Relaxed structures from a DFT study of interstitial Ru in GaAs (F-43m)

They can include metastable forms and reference structures, such as a clean host or a free molecule. Learned potentials proposed many of the starting structures, and made any amorphous part.

A periodic cell (As128Ga128Ru, charge +2), relaxed in r2SCAN:
257
Lattice="-11.3357 11.3357 11.3357 11.3357 -11.3357 11.3357 11.3357 11.3357 -11.3357" pbc="T T T"
Ga 11.359 8.526 -8.511
Ga 8.516 11.362 -8.475
As 9.918 9.911 -7.089
As 7.081 12.762 -7.075
Ga 11.331 5.672 -5.662
Ga 8.504 8.498 -5.662
Ga 5.673 11.33 -5.665
Ga 5.668 16.998 -5.666
As 12.748 4.255 -4.251
As 4.252 7.084 -4.253
As 7.087 9.916 -4.251
As 4.256 12.747 -4.25
As 7.086 4.254 -4.248
As 9.917 7.085 -4.247
As 12.749 9.917 -4.248
As 4.245 18.42 -4.242
Ga 5.671 2.839 -2.829
Ga 11.333 2.833 -2.835
Ga 2.834 5.667 -2.833
Ga 8.501 5.669 -2.83
Ga 14.169 5.669 -2.835
Ga 5.665 8.501 -2.835
Ga 11.334 8.502 -2.83
Ga 8.502 11.337 -2.835
Ga 5.668 14.172 -2.839
As 7.081 1.415 -1.415
As 4.248 4.249 -1.415
As 9.917 4.249 -1.417
As 15.587 4.249 -1.418
As 1.418 7.085 -1.417
As 7.081 7.085 -1.417
As 12.753 7.085 -1.417
As 4.247 9.921 -1.418
As 9.917 9.921 -1.417
As 7.081 12.755 -1.418
As 4.246 15.595 -1.417
Ga 0.023 -0.009 0.025
Ga 5.668 -0.001 0.006
Ga 11.335 0.002 -0.001
Ga 16.976 0.026 -0.016
Ga 2.831 2.836 0.006
Ga 8.502 2.833 0.001
Ga 14.163 2.839 -0.004
Ga 5.665 5.669 0.001
Ga 11.334 5.669 -0.003
Ga 17.001 5.667 -0.001
Ga 2.834 8.503 -0.001
Ga 8.501 8.502 -0.003
Ga 5.671 11.332 -0.004
Ga 2.859 14.144 -0.016
Ga 8.499 14.169 -0.001
Ga 0.091 16.912 0.093
As 1.439 -1.393 1.441
As 4.256 1.423 1.417
As 9.919 1.419 1.419
As 15.576 1.427 1.42
As 21.254 1.414 1.409
As 1.413 4.254 1.415
As 7.087 4.255 1.417
As 12.749 4.254 1.415
As -1.418 7.085 1.419
As 4.252 7.087 1.419
As 9.917 7.085 1.413
As 15.583 7.084 1.419
As 1.412 9.919 1.414
As 7.086 9.917 1.415
As 12.748 9.916 1.417
As 4.259 12.744 1.42
As 9.916 12.751 1.419
As 4.246 18.421 1.409
As 18.361 -1.358 1.475
As 1.473 15.529 1.475
Ga 5.668 -2.828 2.832
Ga 11.335 -2.834 2.835
Ga 8.505 -0.004 2.829
Ga 14.166 -0.006 2.828
Ga 0.004 2.836 2.832
Ga 5.673 2.841 2.832
Ga 11.34 2.836 2.832
Ga 17.008 2.836 2.828
Ga -2.834 5.667 2.835
Ga 2.828 5.673 2.83
Ga 8.504 5.672 2.828
Ga 14.166 5.662 2.833
Ga -0.003 8.503 2.835
Ga 5.668 8.508 2.833
Ga 11.331 8.499 2.828
Ga 2.826 11.334 2.828
Ga 8.495 11.334 2.833
Ga 5.669 14.176 2.828
Ga 16.976 -2.849 2.86
Ga 2.859 0.026 2.86
Ga -0.017 14.144 2.86
Ga 2.858 17.02 2.86
As 7.081 -4.249 4.249
As 7.081 1.408 4.242
As 12.751 1.411 4.245
As -1.417 4.249 4.249
As 4.24 4.249 4.242
As 15.591 4.252 4.245
As -1.42 9.921 4.249
As 4.244 9.919 4.245
As 7.084 12.759 4.245
As -1.419 15.595 4.247
As -4.244 18.42 4.247
As 1.407 18.421 4.247
As 4.256 -1.417 4.257
As 9.919 -1.414 4.253
As 15.576 -1.414 4.26
As 1.415 1.423 4.257
As 9.918 4.26 4.255
As -4.254 7.084 4.253
As 1.417 7.087 4.253
As 7.092 7.086 4.255
As 12.743 7.085 4.255
As 9.917 9.911 4.255
As -4.252 12.747 4.257
As 1.418 12.744 4.26
As 4.259 15.585 4.26
Ga 8.516 2.808 5.642
Ga 14.194 2.808 5.642
Ga 5.64 5.684 5.642
Ga 5.641 11.362 5.642
Ga 5.671 -5.663 5.673
Ga 11.333 -5.669 5.667
Ga 2.831 -2.828 5.67
Ga 8.502 -2.832 5.667
Ga 14.164 -2.838 5.673
Ga 0.004 -0.001 5.67
Ga 5.673 -0.002 5.674
Ga 11.34 -0.001 5.67
Ga -2.831 2.839 5.673
Ga 2.83 2.841 5.674
Ga 11.359 5.644 5.678
Ga 0 5.669 5.667
Ga -2.837 8.501 5.667
Ga 2.831 8.508 5.67
Ga 8.476 8.526 5.678
Ga -5.667 11.33 5.674
Ga -0.006 11.332 5.673
Ga -2.841 14.172 5.67
Ga 2.826 14.176 5.67
Ga 8.495 14.172 5.67
Ga -5.667 16.998 5.67
As 7.025 4.194 7.027
As 7.086 -7.082 7.088
As 12.748 -7.084 7.088
As 9.917 -4.25 7.083
As 4.247 -4.249 7.083
As 7.087 -1.417 7.088
As 12.749 -1.419 7.088
As -1.417 1.415 7.083
As 4.24 1.408 7.083
As 9.918 1.421 7.094
As 12.775 4.228 7.061
As -4.25 4.254 7.088
As 1.416 4.255 7.088
As -1.418 7.085 7.083
As 4.253 7.086 7.094
As 9.917 7.085 7.122
As -4.252 9.916 7.088
As 1.413 9.917 7.088
As 7.06 9.943 7.062
As 9.917 12.749 7.094
As -7.077 12.762 7.083
As -1.42 12.755 7.083
As 4.244 12.759 7.086
Ga 8.408 5.576 8.41
Ga 11.426 8.594 8.41
Ga 11.331 -8.495 8.506
Ga 8.501 -5.664 8.503
Ga 5.665 -2.832 8.503
Ga 11.334 -2.837 8.503
Ga 2.828 -0.004 8.507
Ga 8.504 -0.006 8.506
Ga 14.166 -0.001 8.496
Ga 0 2.833 8.503
Ga 5.64 2.808 8.518
Ga 11.359 2.844 8.478
Ga 14.158 5.644 8.478
Ga -2.832 5.669 8.503
Ga 2.827 5.672 8.506
Ga -5.663 8.498 8.506
Ga -0.005 8.502 8.503
Ga 5.676 8.526 8.478
Ga -2.836 11.337 8.503
Ga 2.831 11.334 8.496
Ga 8.476 11.326 8.478
Ga -8.477 11.362 8.518
Ga 5.668 14.172 8.496
As 9.917 -7.08 9.919
As 7.081 -4.25 9.919
As 4.252 -1.415 9.92
As 9.917 -1.421 9.919
As 1.418 1.419 9.92
As 7.092 1.421 9.919
As 12.743 1.421 9.918
As -1.418 4.249 9.919
As 4.253 4.26 9.92
As 9.917 4.288 9.918
As -4.248 7.085 9.919
As 1.412 7.085 9.919
As 7.12 7.085 9.919
Ru 9.918 7.084 9.92
As 12.714 7.086 9.919
As -7.09 9.911 9.919
As -1.418 9.921 9.919
As 4.254 9.911 9.919
As 9.918 9.882 9.92
As 7.092 12.749 9.919
As 1.418 12.751 9.917
Ga 8.504 -8.495 11.332
Ga 11.334 -5.664 11.335
Ga 2.834 -2.835 11.337
Ga 8.501 -2.837 11.335
Ga -0.003 0.002 11.337
Ga 5.668 -0.001 11.342
Ga 11.331 -0.006 11.332
Ga 2.831 2.836 11.342
Ga -5.663 5.672 11.332
Ga -0.005 5.669 11.335
Ga -2.832 8.502 11.335
Ga 2.827 8.498 11.332
Ga 8.476 2.844 11.36
Ga 5.676 5.644 11.36
Ga -8.513 8.527 11.36
Ga 8.408 8.595 11.428
As 7.087 -7.084 12.75
As 9.917 1.421 12.744
As -4.252 4.255 12.75
As 4.254 7.085 12.744
As 9.917 7.086 12.716
As 1.416 9.916 12.75
As 7.086 -1.419 12.75
As 4.243 1.411 12.752
As 7.06 4.228 12.777
As 1.413 4.254 12.75
As -1.418 7.085 12.755
As -4.25 9.917 12.75
Ga 5.671 -2.838 14.165
Ga 2.826 -0.006 14.168
Ga 8.495 -0.001 14.168
Ga -0.006 2.839 14.165
Ga 5.641 2.808 14.196
Ga 8.476 5.644 14.16
Ga -2.836 5.67 14.171
Ga 2.831 5.662 14.168
As 4.259 -1.414 15.578
As 1.418 1.427 15.578
As -1.42 4.249 15.589
As 4.243 4.252 15.593
As 1.418 7.084 15.585
Ga 2.858 -2.849 16.978
Ga -0.017 0.027 16.978
Ga 2.826 2.836 17.01
As 1.473 -1.359 18.363
As 1.407 1.413 21.255

A periodic cell (As128Ga128Ru, charge +1, net moment 1 μB), relaxed in r2SCAN:
257
Lattice="-11.3357 11.3357 11.3357 11.3357 -11.3357 11.3357 11.3357 11.3357 -11.3357" pbc="T T T"
As 12.751 7.093 -7.073
As 9.922 9.92 -7.094
Ga 5.668 5.673 -5.666
Ga 11.336 5.666 -5.663
Ga 8.513 8.49 -5.689
Ga 11.33 11.334 -5.666
As 9.916 7.086 -4.253
As 7.087 9.916 -4.288
As 7.078 4.253 -4.248
As 12.748 4.255 -4.24
As 4.252 7.097 -4.244
As 9.905 12.751 -4.244
As 4.248 18.408 -4.244
Ga 5.706 14.208 -2.965
Ga 5.68 8.534 -2.852
Ga 8.469 11.323 -2.852
Ga 5.662 2.834 -2.835
Ga 11.327 2.837 -2.828
Ga 17.005 2.836 -2.828
Ga 2.838 5.674 -2.83
Ga 8.493 5.675 -2.838
Ga 14.166 5.676 -2.829
Ga 11.328 8.51 -2.838
As 1.426 1.417 -1.417
As 7.075 1.417 -1.417
As 12.746 1.417 -1.417
As 18.426 1.417 -1.417
As 4.25 4.254 -1.417
As 9.908 4.259 -1.417
As 15.586 4.257 -1.417
As 1.429 7.1 -1.412
As 7.072 7.1 -1.421
As 12.744 7.095 -1.417
As 9.903 9.931 -1.421
As 4.25 9.968 -1.417
As 1.466 12.753 -1.417
Ru 4.25 12.753 -1.417
As 7.034 12.752 -1.417
As 4.25 15.537 -1.417
As 1.429 18.405 -1.421
Ga 5.662 0 0.002
Ga 2.838 2.834 0.002
Ga 8.491 2.838 -0.006
Ga 14.167 2.836 -0.006
Ga 0.007 5.675 0.005
Ga 5.663 5.674 -0.003
Ga 11.332 5.671 -0.005
Ga 2.82 8.534 0.019
Ga 8.511 8.492 -0.009
Ga 0.032 11.323 0.019
Ga 8.469 14.182 0.019
Ga 5.68 16.971 0.019
Ga 5.706 11.297 0.131
Ga 2.795 14.208 0.131
As -1.407 1.417 1.406
As 4.25 1.417 1.422
As 9.907 1.417 1.406
As 15.586 1.417 1.406
As 1.422 4.253 1.415
As 7.078 4.256 1.414
As 12.749 4.254 1.407
As -1.416 7.086 1.419
As 4.248 7.097 1.41
As 9.919 7.084 1.419
As -1.405 12.751 1.41
As 9.905 12.754 1.41
As -1.418 18.421 1.419
As 4.252 18.407 1.41
As 1.413 9.916 1.455
As 7.121 9.882 1.47
As 4.25 12.752 1.516
As 1.379 15.623 1.47
Ga 2.834 -0.003 2.836
Ga 8.494 0.002 2.827
Ga 14.166 -0.003 2.814
Ga 19.848 -0.004 2.814
Ga 0.006 2.832 2.827
Ga 5.667 2.836 2.836
Ga 11.324 2.837 2.814
Ga 17.005 2.836 2.813
Ga 2.832 5.672 2.833
Ga 8.495 5.668 2.831
Ga 14.165 5.678 2.814
Ga 11.335 8.507 2.831
Ga -2.83 11.334 2.833
Ga 0.005 19.837 2.831
Ga -0.013 8.49 2.856
Ga 5.654 8.484 2.862
Ga 2.814 11.316 2.891
Ga 8.519 11.349 2.862
Ga -0.019 14.156 2.862
Ga 5.687 14.189 2.891
Ga 2.847 17.021 2.862
As 9.91 -1.419 4.24
As 15.584 -1.428 4.222
As 12.741 1.415 4.222
As 18.431 1.419 4.222
As 9.914 4.249 4.242
As -1.409 4.252 4.24
As 15.588 4.261 4.222
As 12.754 7.089 4.242
As 7.082 -4.247 4.26
As 4.252 -1.42 4.25
As 1.413 1.415 4.252
As 7.087 1.418 4.252
As 4.249 4.254 4.25
As 1.418 7.081 4.26
As 7.086 7.076 4.263
As -1.422 9.92 4.26
As 4.252 9.908 4.281
As 9.927 9.917 4.263
As -4.248 12.751 4.25
As 1.406 12.754 4.281
As 7.095 12.751 4.281
As -1.426 15.588 4.263
As 4.248 15.597 4.281
Ga 14.182 -2.852 5.64
Ga 11.317 0.013 5.64
Ga 17.022 -0.019 5.612
Ga -2.817 2.82 5.64
Ga 14.15 2.853 5.612
Ga 11.323 5.68 5.646
Ga 5.671 -5.657 5.689
Ga 11.341 -5.668 5.672
Ga 2.835 -2.827 5.676
Ga 8.501 -2.828 5.672
Ga 5.67 0 5.666
Ga 2.831 2.833 5.666
Ga 8.506 2.835 5.67
Ga 0 5.662 5.672
Ga 5.665 5.661 5.676
Ga -2.84 8.502 5.672
Ga 2.83 8.491 5.689
Ga 8.5 8.503 5.673
Ga 14.168 8.497 5.67
Ga -0.011 11.332 5.689
Ga 5.67 11.333 5.689
Ga -2.842 14.168 5.676
Ga 2.831 14.172 5.689
As 12.715 -1.454 7.032
As 15.586 1.417 6.987
As -4.214 4.288 7.032
As 12.749 4.254 7.048
As 7.087 -7.082 7.095
As 12.758 -7.08 7.088
As 9.917 -4.252 7.083
As 4.25 -4.24 7.096
As 1.414 -1.411 7.087
As 7.089 -1.411 7.089
As 4.25 1.417 7.08
As 9.931 1.419 7.092
As 1.411 4.244 7.088
As 7.087 4.245 7.087
As -1.417 7.086 7.083
As 4.25 7.074 7.096
As 9.92 7.083 7.083
As -4.258 9.914 7.089
As 1.413 9.916 7.095
As 7.088 9.914 7.096
As -1.428 12.752 7.096
As 4.25 12.752 7.096
Ga 14.13 -0.039 8.371
Ga 11.345 -8.498 8.508
Ga 8.505 -5.665 8.507
Ga 5.671 -2.824 8.508
Ga 11.325 -2.844 8.512
Ga 2.833 0.005 8.501
Ga 8.507 0.004 8.505
Ga -0.006 2.829 8.505
Ga 5.668 2.829 8.501
Ga 11.368 2.847 8.484
Ga 14.156 5.635 8.484
Ga -2.824 5.678 8.511
Ga 2.83 5.658 8.508
Ga 8.508 5.66 8.498
Ga -5.673 8.496 8.505
Ga -0.004 8.498 8.507
Ga 5.67 8.493 8.507
Ga 11.343 8.494 8.498
Ga -8.497 11.335 8.501
Ga -2.845 11.332 8.508
Ga 2.831 11.334 8.508
Ga 8.509 11.333 8.507
As 9.928 -7.077 9.92
As 7.092 -4.241 9.92
As 4.25 -1.408 9.919
As 9.933 -1.405 9.924
As 1.413 1.417 9.919
As 7.087 1.417 9.919
As -1.433 4.238 9.924
As 4.25 4.241 9.919
As 9.933 4.238 9.914
As -4.264 7.07 9.924
As 1.408 7.074 9.92
As 7.092 7.074 9.918
As -7.085 9.916 9.919
As -1.428 9.911 9.92
As 4.25 9.913 9.919
As 9.928 9.911 9.918
Ga 8.509 -8.499 11.331
Ga 5.67 -5.66 11.331
Ga 2.83 -2.824 11.33
Ga 8.508 -2.826 11.34
Ga -0.006 0.004 11.333
Ga 5.668 0.005 11.337
Ga 2.833 2.829 11.337
Ga 8.507 2.829 11.333
Ga -0.008 5.66 11.34
Ga 5.671 5.658 11.33
Ga 11.325 5.678 11.327
Ga -8.498 8.496 11.333
Ga -2.843 8.494 11.34
Ga 2.831 8.493 11.331
Ga 8.505 8.498 11.331
Ga -11.326 11.332 11.33
Ga -0.009 11.333 11.331
Ga 5.669 11.334 11.33
As 7.088 -7.081 12.742
As 4.25 -4.24 12.742
As 1.411 -1.411 12.749
As 7.089 4.244 12.75
As 4.25 7.074 12.742
As -9.913 9.914 12.749
As 1.412 9.915 12.742
As 7.087 9.915 12.743
As 7.087 -1.411 12.751
As 4.25 1.417 12.758
As 1.414 4.245 12.751
As -4.248 4.254 12.79
As -1.419 7.083 12.755
As -4.257 9.916 12.751
Ga 5.671 8.491 14.149
Ga 8.5 -5.669 14.165
Ga 5.665 -2.827 14.162
Ga 2.831 0 14.172
Ga -0.005 2.835 14.168
Ga 5.67 2.833 14.172
Ga -2.823 5.68 14.192
Ga 2.835 5.661 14.162
Ga 8.501 5.662 14.166
Ga -5.667 8.497 14.168
Ga 0.001 8.503 14.165
As 7.086 -4.242 15.575
As 4.249 -1.42 15.588
As 1.413 1.419 15.586
As -1.414 4.249 15.596
As 4.252 4.254 15.588
As 1.415 7.076 15.575
As 7.082 7.081 15.578
Ga 5.654 -5.65 16.976
Ga 0.006 0.002 17.011
Ga 5.667 -0.003 17.002
Ga -2.824 2.837 17.024
Ga 2.834 2.836 17.002
As 1.422 -1.42 18.423
As -1.407 1.417 18.432
As 4.25 1.417 18.416

A periodic cell (As128Ga128Ru, net moment 2 μB), relaxed in r2SCAN:
257
Lattice="-11.3357 11.3357 11.3357 11.3357 -11.3357 11.3357 11.3357 11.3357 -11.3357" pbc="T T T"
Ga 8.503 11.337 -8.502
As 7.085 7.084 -7.085
As 12.751 7.084 -7.085
As 9.918 9.917 -7.087
As 7.085 12.753 -7.085
Ga 5.671 5.668 -5.664
Ga 16.991 5.659 -5.655
Ga 8.502 8.499 -5.671
Ga 14.167 8.501 -5.669
Ga 5.668 11.336 -5.669
Ga 11.335 11.332 -5.672
As 9.918 7.082 -4.253
As 7.083 9.913 -4.256
As 12.752 9.917 -4.252
As 18.417 4.248 -4.245
As 7.087 4.251 -4.249
As 12.75 4.25 -4.249
As 4.252 7.084 -4.249
As 15.581 7.086 -4.245
Ga 5.67 2.835 -2.831
Ga 11.334 2.834 -2.833
Ga 17 2.833 -2.829
Ga 2.836 5.668 -2.829
Ga 8.503 5.668 -2.833
Ga 14.166 5.666 -2.831
Ga 5.668 8.5 -2.833
Ga 11.336 8.497 -2.837
Ga 2.832 11.337 -2.833
Ga 8.51 11.323 -2.846
Ga 5.655 14.178 -2.846
As 1.415 1.418 -1.416
As 7.085 1.418 -1.416
As 12.751 1.417 -1.416
As 18.421 1.418 -1.416
As 4.252 4.251 -1.414
As 9.918 4.251 -1.415
As 15.584 4.25 -1.414
As 1.415 7.084 -1.416
As 7.085 7.084 -1.416
As 12.751 7.084 -1.416
As 4.245 9.913 -1.418
As 9.921 9.913 -1.42
As 7.055 12.723 -1.446
As 1.416 12.753 -1.416
As 4.245 15.589 -1.42
As 1.415 18.419 -1.416
Ga -0.002 0.001 0
Ga 5.664 0.004 0
Ga 11.335 0 0
Ga 17.006 0.003 0.002
Ga 2.832 2.835 0
Ga 8.502 2.834 0.001
Ga 14.168 2.834 0.002
Ga -0.001 5.667 0
Ga 5.668 5.668 0.002
Ga 11.334 5.668 0.001
Ga 2.83 8.499 0.002
Ga 8.501 8.502 0
Ga -0.001 11.337 0.002
Ga 5.655 11.323 0.009
Ga 8.452 14.121 -0.048
Ga 2.833 14.169 0
Ga -0.001 17.003 0.001
As 1.414 -1.415 1.417
As 7.081 -1.412 1.414
As 12.755 -1.412 1.42
As 18.422 -1.415 1.417
As -1.418 1.418 1.417
As 4.248 1.419 1.417
As 9.918 1.416 1.417
As 15.588 1.419 1.417
As 1.415 4.251 1.417
As 7.086 4.251 1.417
As 12.751 4.251 1.417
As -1.418 7.083 1.417
As 4.248 7.082 1.417
As 9.918 7.085 1.417
As 1.414 9.917 1.417
As 7.081 9.913 1.42
As 12.755 9.913 1.414
As 4.245 12.749 1.42
As 9.918 12.718 1.417
As -1.418 12.754 1.417
As 1.417 15.586 1.417
As 7.05 15.586 1.417
As -1.418 18.419 1.417
As 4.245 18.423 1.414
Ga 5.655 -2.822 2.826
Ga 11.344 -2.829 2.843
Ga 17.007 -2.831 2.835
Ga 2.83 0.003 2.833
Ga 8.501 0 2.834
Ga 14.172 0.004 2.835
Ga -0.001 2.834 2.834
Ga 5.668 2.834 2.833
Ga 11.334 2.834 2.833
Ga 17.004 2.835 2.834
Ga -2.834 5.667 2.834
Ga 2.832 5.666 2.834
Ga 8.502 5.668 2.834
Ga 14.168 5.668 2.833
Ga -0.002 8.5 2.834
Ga 5.664 8.497 2.835
Ga 11.335 8.502 2.834
Ga -2.834 11.337 2.833
Ga 2.829 11.332 2.835
Ga 8.492 11.331 2.843
Ga -0.001 14.17 2.833
Ga 5.662 14.16 2.843
Ga -2.835 17.003 2.833
Ga 2.833 17.003 2.834
Ga -0.001 19.836 2.833
As 4.252 4.25 4.249
As 9.918 4.251 4.25
As 15.584 4.251 4.249
As -1.418 9.921 4.249
As -1.418 15.586 4.25
As 7.055 -4.222 4.28
As 12.758 -4.245 4.257
As 4.245 -1.412 4.252
As 9.921 -1.412 4.254
As 15.588 -1.415 4.251
As 1.415 1.418 4.25
As 7.085 1.417 4.25
As 12.751 1.418 4.25
As -1.418 4.251 4.252
As -4.251 7.084 4.25
As 1.415 7.084 4.251
As 7.085 7.084 4.25
As 12.751 7.084 4.25
As 4.248 9.917 4.251
As 9.915 9.913 4.254
As 7.078 12.747 4.257
As -4.251 12.753 4.25
As 1.415 12.753 4.25
As 4.245 15.584 4.254
Ga 11.344 -5.659 5.673
Ga 8.51 -2.822 5.68
Ga 14.174 -2.829 5.673
Ga 5.668 0.001 5.667
Ga 11.336 0.004 5.671
Ga -2.835 2.834 5.668
Ga 2.836 2.833 5.664
Ga 8.503 2.834 5.667
Ga 14.166 2.835 5.665
Ga -0.001 5.668 5.668
Ga 5.67 5.666 5.665
Ga 11.333 5.668 5.667
Ga 17 5.668 5.664
Ga -2.835 8.505 5.664
Ga 2.832 8.501 5.667
Ga 8.501 8.497 5.671
Ga 14.168 8.5 5.667
Ga -5.667 11.336 5.667
Ga -0.002 11.339 5.665
Ga 5.662 11.331 5.673
Ga 11.326 11.323 5.68
Ga -2.834 14.171 5.667
Ga 2.829 14.169 5.671
Ga 8.492 14.16 5.673
Ga -0.001 17.002 5.667
As 12.755 -7.082 7.091
As 9.921 -4.248 7.091
As 7.083 -1.412 7.09
As 12.752 -1.415 7.087
As -1.415 1.414 7.08
As 4.252 1.417 7.083
As 9.918 1.419 7.087
As 15.581 1.416 7.08
As 1.419 4.248 7.08
As -4.255 4.253 7.08
As 7.086 4.25 7.083
As 12.75 4.251 7.083
As -1.42 7.088 7.08
As 4.255 7.086 7.08
As 9.918 7.082 7.087
As 15.584 7.084 7.083
As -4.251 9.92 7.083
As 1.417 9.924 7.08
As 7.084 9.917 7.087
As 12.753 9.913 7.09
As 9.915 12.749 7.091
As -7.08 12.751 7.09
As -1.418 12.755 7.083
As 4.248 12.753 7.087
Ga 11.335 -8.502 8.502
Ga 8.501 -5.668 8.502
Ga 5.668 -2.835 8.503
Ga 11.335 -2.831 8.506
Ga 2.838 -0.005 8.497
Ga 8.502 0.003 8.505
Ga 0.008 2.825 8.497
Ga 5.671 2.833 8.499
Ga 11.335 2.835 8.503
Ga -2.844 5.677 8.497
Ga 2.845 5.659 8.49
Ga 8.501 5.666 8.503
Ga 14.165 5.668 8.499
Ga -5.673 8.506 8.497
Ga -0.009 8.514 8.49
Ga 5.669 8.501 8.503
Ga 11.334 8.499 8.505
Ga -8.503 11.336 8.504
Ga -2.835 11.34 8.499
Ga 2.832 11.337 8.503
Ga 8.501 11.332 8.506
As 9.918 -7.085 9.918
As 7.085 -4.252 9.919
As 4.252 -1.419 9.919
As 9.918 -1.415 9.921
As 1.422 1.411 9.913
As 7.085 1.418 9.92
As 4.256 4.248 9.916
As -1.418 4.251 9.885
As 9.918 4.251 9.92
As -4.257 7.09 9.913
As 1.445 7.114 9.89
As 7.085 7.084 9.92
As -7.087 9.92 9.919
As -1.42 9.924 9.916
As 4.255 9.924 9.918
As 9.918 9.917 9.921
Ga 8.502 -8.501 11.336
Ga 5.668 -5.669 11.336
Ga 2.836 -2.838 11.335
Ga 8.503 -2.835 11.336
Ga 0.008 -0.005 11.327
Ga 5.671 -0.003 11.335
Ga 2.838 2.825 11.327
Ga 8.501 2.834 11.337
Ga -5.673 5.677 11.327
Ga 0.048 5.716 11.287
Ga 5.667 5.668 11.336
Ga -8.507 8.505 11.335
Ga -2.844 8.507 11.327
Ga 2.845 8.514 11.345
Ga 8.501 8.5 11.337
As 7.086 -7.085 12.753
As 4.252 -4.253 12.753
As 7.086 -1.419 12.753
As 4.256 1.414 12.75
Ru -1.418 4.251 12.753
As 1.45 4.251 12.753
As 7.084 4.251 12.753
As -1.418 7.119 12.753
As 4.256 7.088 12.756
Ga 5.67 -2.837 14.169
Ga 2.845 -0.012 14.161
Ga 0.048 2.785 14.219
Ga 5.667 2.834 14.17
Ga -2.883 5.716 14.219
Ga 2.838 5.677 14.179
As 4.255 -1.422 15.588
As 1.445 1.388 15.616
As -1.418 4.251 15.621
As 4.256 4.253 15.59
Ga 2.845 2.842 17.016
